Relaxed structures from a DFT study of the fcc Cu(111) / B32 LiAl(110) junction

They can include metastable forms and reference structures, such as a clean host or a free molecule. Learned potentials proposed many of the starting structures, and made any amorphous part.

The stack (20 Al, 50 Cu and 20 Li atoms), relaxed in r2SCAN under constraints:
90
Lattice="4.4325 0 0 0 12.6646 0 0 0 33" pbc="T T F"
Cu 1.539 0 6.5
Cu 3.756 1.266 6.5
Cu 1.539 2.533 6.5
Cu 3.756 3.799 6.5
Cu 1.539 5.066 6.5
Cu 3.756 6.332 6.5
Cu 1.539 7.599 6.5
Cu 3.756 8.865 6.5
Cu 1.539 10.132 6.5
Cu 3.756 11.398 6.5
Cu 3.005 0 8.554
Cu 0.788 1.266 8.554
Cu 3.005 2.533 8.554
Cu 0.788 3.799 8.554
Cu 3.005 5.066 8.554
Cu 0.788 6.332 8.554
Cu 3.005 7.599 8.554
Cu 0.788 8.865 8.554
Cu 3.005 10.132 8.554
Cu 0.788 11.398 8.554
Cu 2.263 1.262 10.615
Cu 0.056 2.53 10.607
Cu 2.272 3.798 10.607
Cu 0.048 5.066 10.615
Cu 2.251 6.336 10.599
Cu 0.026 7.604 10.584
Cu 2.244 8.867 10.594
Cu 0.028 10.128 10.595
Cu 2.243 11.39 10.584
Cu 0.034 12.658 10.598
Cu 3.716 6.357 12.64
Cu 1.463 7.621 12.627
Cu 3.676 11.38 12.629
Cu 1.494 12.641 12.64
Cu 3.768 1.265 12.664
Cu 1.568 2.539 12.673
Cu 3.786 3.796 12.674
Cu 1.556 5.068 12.666
Cu 3.671 8.873 12.655
Cu 1.454 10.127 12.656
Cu 2.964 0.006 14.661
Cu 0.875 1.256 14.715
Cu 3.104 5.078 14.72
Cu 0.763 6.331 14.659
Cu 2.857 7.581 14.699
Cu 0.603 8.848 14.74
Cu 2.816 10.151 14.74
Cu 0.63 11.418 14.704
Cu 3.139 2.52 14.757
Cu 0.928 3.815 14.763
Li 4.046 0.768 16.85
Al 1.776 2.37 16.816
Al 3.988 3.927 16.818
Li 4.119 7.1 16.844
Al 1.958 8.702 16.804
Al 4.175 10.26 16.804
Li 1.908 11.857 16.846
Li 1.822 5.528 16.851
Al 1.855 0.784 19.068
Li 4.074 2.377 19.07
Li 1.856 3.92 19.07
Al 4.069 5.514 19.069
Al 1.87 7.119 19.069
Li 4.083 8.711 19.065
Li 1.865 10.249 19.065
Al 4.086 11.841 19.067
Li 4.081 0.768 21.314
Al 1.866 2.353 21.327
Al 4.085 3.945 21.328
Li 1.867 5.529 21.314
Li 4.072 7.102 21.314
Al 1.854 8.686 21.327
Al 4.073 10.276 21.327
Li 1.858 11.86 21.313
Al 1.86 0.774 23.589
Li 4.077 2.36 23.589
Li 1.86 3.938 23.589
Al 4.077 5.524 23.589
Al 1.86 7.106 23.589
Li 4.077 8.692 23.589
Li 1.86 10.271 23.589
Al 4.077 11.856 23.589
Li 4.077 0.772 25.832
Al 1.86 2.358 25.832
Al 4.077 3.94 25.832
Li 1.86 5.526 25.832
Li 4.077 7.105 25.832
Al 1.86 8.69 25.832
Al 4.077 10.273 25.832
Li 1.86 11.858 25.832

The stack (20 Al, 50 Cu and 20 Li atoms), relaxed in r2SCAN under constraints:
90
Lattice="4.4325 0 0 0 12.6646 0 0 0 33" pbc="T T F"
Cu 1.539 0 6.5
Cu 3.756 1.266 6.5
Cu 1.539 2.533 6.5
Cu 3.756 3.799 6.5
Cu 1.539 5.066 6.5
Cu 3.756 6.332 6.5
Cu 1.539 7.599 6.5
Cu 3.756 8.865 6.5
Cu 1.539 10.132 6.5
Cu 3.756 11.398 6.5
Cu 3.005 0 8.554
Cu 0.788 1.266 8.554
Cu 3.005 2.533 8.554
Cu 0.788 3.799 8.554
Cu 3.005 5.066 8.554
Cu 0.788 6.332 8.554
Cu 3.005 7.599 8.554
Cu 0.788 8.865 8.554
Cu 3.005 10.132 8.554
Cu 0.788 11.398 8.554
Cu 2.272 1.26 10.609
Cu 0.05 2.528 10.619
Cu 2.255 3.798 10.606
Cu 0.029 5.066 10.588
Cu 2.244 6.331 10.594
Cu 0.027 7.593 10.597
Cu 2.241 8.853 10.585
Cu 0.029 10.121 10.594
Cu 2.258 11.389 10.612
Cu 0.053 12.657 10.607
Cu 1.474 5.082 12.63
Cu 3.665 8.843 12.634
Cu 1.476 10.098 12.636
Cu 3.786 1.252 12.678
Cu 1.567 2.523 12.676
Cu 3.734 3.811 12.652
Cu 3.675 6.335 12.653
Cu 1.452 7.591 12.66
Cu 3.751 11.384 12.659
Cu 1.559 12.659 12.672
Cu 3.135 2.531 14.741
Cu 0.807 3.791 14.674
Cu 2.895 5.035 14.693
Cu 0.619 6.301 14.731
Cu 2.809 7.602 14.748
Cu 0.599 8.868 14.719
Cu 2.918 10.129 14.666
Cu 0.834 11.374 14.704
Cu 3.118 12.64 14.747
Cu 0.933 1.268 14.772
Al 3.984 1.278 16.826
Li 4.095 4.441 16.85
Al 1.943 6.049 16.806
Al 4.174 7.608 16.811
Li 4.064 10.774 16.849
Al 1.785 12.384 16.815
Li 1.804 2.87 16.868
Li 1.923 9.2 16.856
Li 1.854 1.266 19.078
Al 4.066 2.864 19.081
Al 1.865 4.47 19.077
Li 4.08 6.061 19.072
Li 1.864 7.596 19.073
Al 4.086 9.192 19.076
Al 1.856 10.799 19.073
Li 4.073 12.39 19.074
Al 4.083 1.294 21.338
Li 1.865 2.88 21.325
Li 4.071 4.453 21.325
Al 1.853 6.037 21.338
Al 4.072 7.627 21.337
Li 1.857 9.211 21.323
Li 4.079 10.783 21.324
Al 1.865 12.368 21.338
Li 1.86 1.291 23.602
Al 4.076 2.876 23.602
Al 1.86 4.459 23.602
Li 4.076 6.044 23.602
Li 1.86 7.623 23.602
Al 4.076 9.208 23.602
Al 1.86 10.791 23.602
Li 4.076 12.376 23.602
Al 4.076 1.293 25.846
Li 1.86 2.878 25.846
Li 4.076 4.457 25.846
Al 1.86 6.042 25.846
Al 4.076 7.625 25.846
Li 1.86 9.21 25.846
Li 4.076 10.789 25.846
Al 1.86 12.375 25.846

The stack (20 Al, 50 Cu and 20 Li atoms), relaxed in r2SCAN under constraints:
90
Lattice="4.4325 0 0 0 12.6646 0 0 0 33" pbc="T T F"
Cu 1.539 0 6.5
Cu 3.756 1.266 6.5
Cu 1.539 2.533 6.5
Cu 3.756 3.799 6.5
Cu 1.539 5.066 6.5
Cu 3.756 6.332 6.5
Cu 1.539 7.599 6.5
Cu 3.756 8.865 6.5
Cu 1.539 10.132 6.5
Cu 3.756 11.398 6.5
Cu 3.005 0 8.554
Cu 0.788 1.266 8.554
Cu 3.005 2.533 8.554
Cu 0.788 3.799 8.554
Cu 3.005 5.066 8.554
Cu 0.788 6.332 8.554
Cu 3.005 7.599 8.554
Cu 0.788 8.865 8.554
Cu 3.005 10.132 8.554
Cu 0.788 11.398 8.554
Cu 2.272 1.264 10.607
Cu 0.056 2.531 10.608
Cu 2.263 3.799 10.615
Cu 0.034 5.069 10.599
Cu 2.241 6.337 10.583
Cu 0.027 7.6 10.594
Cu 2.244 8.861 10.596
Cu 0.026 10.122 10.586
Cu 2.249 11.39 10.598
Cu 0.046 12.66 10.615
Cu 1.498 5.09 12.64
Cu 3.676 6.355 12.624
Cu 1.458 10.112 12.632
Cu 3.709 11.374 12.64
Cu 1.552 -0.001 12.664
Cu 3.784 1.273 12.674
Cu 1.57 2.529 12.676
Cu 3.772 3.8 12.667
Cu 1.453 7.607 12.655
Cu 3.67 8.86 12.66
Cu 0.891 3.814 14.723
Cu 2.98 5.065 14.654
Cu 0.638 6.317 14.696
Cu 2.815 7.583 14.742
Cu 0.595 8.888 14.748
Cu 2.843 10.157 14.708
Cu 0.744 11.407 14.658
Cu 3.09 12.657 14.714
Cu 0.923 1.255 14.759
Cu 3.148 2.55 14.769
Al 3.992 1.099 16.818
Al 1.77 2.655 16.82
Li 1.901 5.827 16.839
Al 4.176 7.432 16.805
Al 1.963 8.99 16.807
Li 4.13 10.585 16.848
Li 1.832 12.16 16.847
Li 4.033 4.253 16.851
Li 1.861 1.103 19.07
Li 4.077 2.648 19.073
Al 1.857 4.243 19.069
Al 4.09 5.847 19.069
Li 1.869 7.438 19.065
Li 4.084 8.976 19.067
Al 1.872 10.57 19.068
Al 4.074 12.176 19.07
Al 4.086 1.08 21.328
Al 1.872 2.672 21.329
Li 4.087 4.257 21.314
Li 1.858 5.829 21.315
Al 4.073 7.413 21.327
Al 1.86 9.003 21.328
Li 4.077 10.586 21.314
Li 1.868 12.159 21.315
Li 1.864 1.086 23.59
Li 4.081 2.664 23.59
Al 1.864 4.25 23.59
Al 4.081 5.832 23.59
Li 1.864 7.418 23.59
Li 4.081 8.997 23.59
Al 1.864 10.582 23.59
Al 4.081 12.165 23.59
Al 4.081 1.084 25.833
Al 1.864 2.666 25.833
Li 4.081 4.252 25.833
Li 1.864 5.831 25.833
Al 4.081 7.416 25.833
Al 1.864 8.999 25.833
Li 4.081 10.584 25.833
Li 1.864 12.163 25.833

The stack (20 Al, 49 Cu and 20 Li atoms), relaxed in r2SCAN under constraints:
89
Lattice="4.4325 0 0 0 12.6646 0 0 0 33" pbc="T T F"
Cu 1.539 0 6.5
Cu 3.756 1.266 6.5
Cu 1.539 2.533 6.5
Cu 3.756 3.799 6.5
Cu 1.539 5.066 6.5
Cu 3.756 6.332 6.5
Cu 1.539 7.599 6.5
Cu 3.756 8.865 6.5
Cu 1.539 10.132 6.5
Cu 3.756 11.398 6.5
Cu 3.005 0 8.554
Cu 0.788 1.266 8.554
Cu 3.005 2.533 8.554
Cu 0.788 3.799 8.554
Cu 3.005 5.066 8.554
Cu 0.788 6.332 8.554
Cu 3.005 7.599 8.554
Cu 0.788 8.865 8.554
Cu 3.005 10.132 8.554
Cu 0.788 11.398 8.554
Cu 0.02 0 10.582
Cu 2.234 1.259 10.588
Cu 0.019 2.522 10.579
Cu 2.246 3.788 10.592
Cu 0.045 5.065 10.609
Cu 2.275 6.332 10.6
Cu 0.063 7.61 10.619
Cu 2.285 8.874 10.633
Cu 0.04 10.132 10.615
Cu 2.237 11.4 10.579
Cu 3.646 1.246 12.645
Cu 1.445 2.497 12.621
Cu 3.71 3.765 12.624
Cu 1.559 5.058 12.647
Cu 3.644 11.415 12.612
Cu 1.422 12.651 12.647
Cu 3.805 6.346 12.66
Cu 1.605 7.602 12.661
Cu 1.523 10.17 12.668
Cu 3.796 8.918 12.771
Cu 0.766 3.793 14.646
Cu 0.474 11.298 14.649
Cu 0.575 1.256 14.722
Cu 2.85 2.544 14.684
Cu 3.128 5.032 14.689
Cu 1 6.312 14.734
Cu 1.15 8.887 14.692
Cu 2.755 12.619 14.712
Cu 3.273 7.572 14.766
Li 4.059 9.364 16.596
Li 1.966 10.82 16.605
Al 1.991 1.377 16.765
Li 4.161 2.956 16.822
Li 1.883 4.528 16.825
Al 4.05 6.113 16.784
Al 1.815 7.69 16.787
Al 4.218 12.472 16.751
Li 4.127 1.333 19.018
Al 1.913 2.936 19.03
Al 4.113 4.55 19.03
Li 1.897 6.154 19.027
Li 4.114 7.73 18.977
Al 1.896 9.303 18.99
Al 4.129 10.87 18.981
Li 1.91 12.441 18.978
Li 4.123 9.303 21.246
Al 1.897 1.361 21.267
Li 4.115 2.952 21.259
Li 1.906 4.541 21.26
Al 4.124 6.135 21.265
Al 1.911 7.725 21.27
Li 1.897 10.863 21.251
Al 4.109 12.438 21.268
Li 4.113 1.372 23.53
Al 1.897 2.958 23.53
Al 4.113 4.54 23.53
Li 1.897 6.125 23.53
Li 4.113 7.704 23.53
Al 1.897 9.29 23.53
Al 4.113 10.872 23.53
Li 1.897 12.458 23.53
Al 1.897 1.374 25.773
Li 4.113 2.959 25.773
Li 1.897 4.538 25.773
Al 4.113 6.124 25.773
Al 1.897 7.706 25.773
Li 4.113 9.292 25.773
Li 1.897 10.871 25.773
Al 4.113 12.456 25.773

The stack (20 Al, 49 Cu and 20 Li atoms), relaxed in r2SCAN under constraints:
89
Lattice="4.4325 0 0 0 12.6646 0 0 0 33" pbc="T T F"
Cu 1.539 0 6.5
Cu 3.756 1.266 6.5
Cu 1.539 2.533 6.5
Cu 3.756 3.799 6.5
Cu 1.539 5.066 6.5
Cu 3.756 6.332 6.5
Cu 1.539 7.599 6.5
Cu 3.756 8.865 6.5
Cu 1.539 10.132 6.5
Cu 3.756 11.398 6.5
Cu 3.005 0 8.554
Cu 0.788 1.266 8.554
Cu 3.005 2.533 8.554
Cu 0.788 3.799 8.554
Cu 3.005 5.066 8.554
Cu 0.788 6.332 8.554
Cu 3.005 7.599 8.554
Cu 0.788 8.865 8.554
Cu 3.005 10.132 8.554
Cu 0.788 11.398 8.554
Cu 0.03 0.01 10.603
Cu 2.258 1.273 10.616
Cu 0.048 2.539 10.639
Cu 2.267 3.798 10.628
Cu 0.05 5.065 10.611
Cu 2.269 6.337 10.607
Cu 0.035 7.599 10.589
Cu 2.236 8.866 10.562
Cu 0.013 10.143 10.56
Cu 2.232 11.407 10.59
Cu 1.504 7.636 12.645
Cu 3.646 8.875 12.574
Cu 1.421 10.106 12.59
Cu 3.673 11.384 12.627
Cu 3.74 1.259 12.686
Cu 1.551 2.537 12.715
Cu 3.776 3.832 12.716
Cu 1.558 5.099 12.657
Cu 3.74 6.381 12.677
Cu 1.489 12.661 12.657
Cu 0.861 6.406 14.642
Cu 0.426 8.824 14.64
Cu 2.754 10.057 14.625
Cu 0.677 11.315 14.654
Cu 2.989 12.597 14.708
Cu 0.865 1.246 14.775
Cu 3.157 2.537 14.78
Cu 0.951 3.868 14.768
Cu 3.1 5.163 14.759
Al 3.839 7.237 16.453
Al 3.831 1.012 16.8
Al 1.641 5.606 16.785
Li 1.653 8.832 16.771
Li 3.9 10.491 16.78
Al 1.642 12.117 16.772
Li 1.616 2.54 16.896
Li 3.845 4.021 16.86
Li 3.829 5.784 18.921
Al 3.827 8.815 18.927
Li 1.608 7.257 19.012
Al 1.611 10.44 18.98
Li 3.824 12.051 19.009
Li 1.602 0.926 19.059
Al 3.813 2.522 19.073
Al 1.602 4.147 19.064
Al 3.816 7.296 21.245
Li 3.813 10.415 21.231
Al 3.815 0.935 21.283
Li 1.599 2.54 21.278
Li 3.813 4.15 21.255
Al 1.596 5.715 21.289
Li 1.599 8.872 21.261
Al 1.596 11.999 21.274
Li 1.589 0.947 23.535
Al 3.805 2.533 23.535
Al 1.589 4.115 23.535
Li 3.805 5.701 23.535
Li 1.589 7.28 23.535
Al 3.805 8.865 23.535
Al 1.589 10.448 23.535
Li 3.805 12.033 23.535
Al 3.805 0.949 25.778
Li 1.589 2.535 25.778
Li 3.805 4.114 25.778
Al 1.589 5.699 25.778
Al 3.805 7.282 25.778
Li 1.589 8.867 25.778
Li 3.805 10.446 25.778
Al 1.589 12.031 25.778

One of the parted halves (50 Cu atoms), relaxed in r2SCAN with the first 20 atoms held:
50
Lattice="4.4325 0 0 0 12.6646 0 0 0 33" pbc="T T F"
Cu 1.539 0 6.5
Cu 3.756 1.266 6.5
Cu 1.539 2.533 6.5
Cu 3.756 3.799 6.5
Cu 1.539 5.066 6.5
Cu 3.756 6.332 6.5
Cu 1.539 7.599 6.5
Cu 3.756 8.865 6.5
Cu 1.539 10.132 6.5
Cu 3.756 11.398 6.5
Cu 3.005 0 8.554
Cu 0.788 1.266 8.554
Cu 3.005 2.533 8.554
Cu 0.788 3.799 8.554
Cu 3.005 5.066 8.554
Cu 0.788 6.332 8.554
Cu 3.005 7.599 8.554
Cu 0.788 8.865 8.554
Cu 3.005 10.132 8.554
Cu 0.788 11.398 8.554
Cu 0.038 0.004 10.6
Cu 2.254 1.27 10.6
Cu 0.038 2.536 10.6
Cu 2.254 3.803 10.6
Cu 0.038 5.069 10.6
Cu 2.254 6.335 10.6
Cu 0.039 7.603 10.6
Cu 2.254 8.869 10.6
Cu 0.038 10.136 10.6
Cu 2.254 11.402 10.6
Cu 1.504 0.008 12.648
Cu 3.72 1.274 12.648
Cu 1.504 2.54 12.648
Cu 3.72 3.806 12.648
Cu 1.504 5.073 12.647
Cu 3.72 6.34 12.647
Cu 1.504 7.606 12.647
Cu 3.721 8.873 12.648
Cu 1.503 10.139 12.647
Cu 3.72 11.406 12.648
Cu 2.971 0.01 14.677
Cu 0.755 1.276 14.676
Cu 2.971 2.543 14.678
Cu 0.755 3.809 14.675
Cu 2.971 5.076 14.675
Cu 0.755 6.342 14.675
Cu 2.971 7.609 14.676
Cu 0.755 8.875 14.676
Cu 2.971 10.142 14.675
Cu 0.755 11.408 14.676

One of the parted halves (20 Al and 20 Li atoms), relaxed in r2SCAN with the first 16 atoms held:
40
Lattice="4.4325 0 0 0 12.6646 0 0 0 33" pbc="T T F"
Al 1.86 0.774 23.589
Li 4.077 2.36 23.589
Li 1.86 3.938 23.589
Al 4.077 5.524 23.589
Al 1.86 7.106 23.589
Li 4.077 8.692 23.589
Li 1.86 10.271 23.589
Al 4.077 11.856 23.589
Li 4.077 0.772 25.832
Al 1.86 2.358 25.832
Al 4.077 3.94 25.832
Li 1.86 5.526 25.832
Li 4.077 7.105 25.832
Al 1.86 8.69 25.832
Al 4.077 10.273 25.832
Li 1.86 11.858 25.832
Li 4.076 0.861 16.664
Li 1.86 5.432 16.655
Li 4.076 7.192 16.663
Li 1.861 11.766 16.654
Al 1.86 2.443 16.889
Al 4.077 3.854 16.89
Al 1.86 8.775 16.889
Al 4.077 10.185 16.888
Al 1.862 0.771 19.027
Al 4.075 5.525 19.028
Al 1.862 7.104 19.025
Al 4.075 11.857 19.027
Li 4.077 2.341 19.122
Li 1.859 3.957 19.12
Li 4.077 8.674 19.121
Li 1.86 10.289 19.121
Li 4.074 0.757 21.319
Al 1.857 2.345 21.328
Al 4.081 3.953 21.329
Li 1.863 5.542 21.317
Li 4.074 7.09 21.319
Al 1.857 8.677 21.329
Al 4.08 10.285 21.329
Li 1.862 11.873 21.319
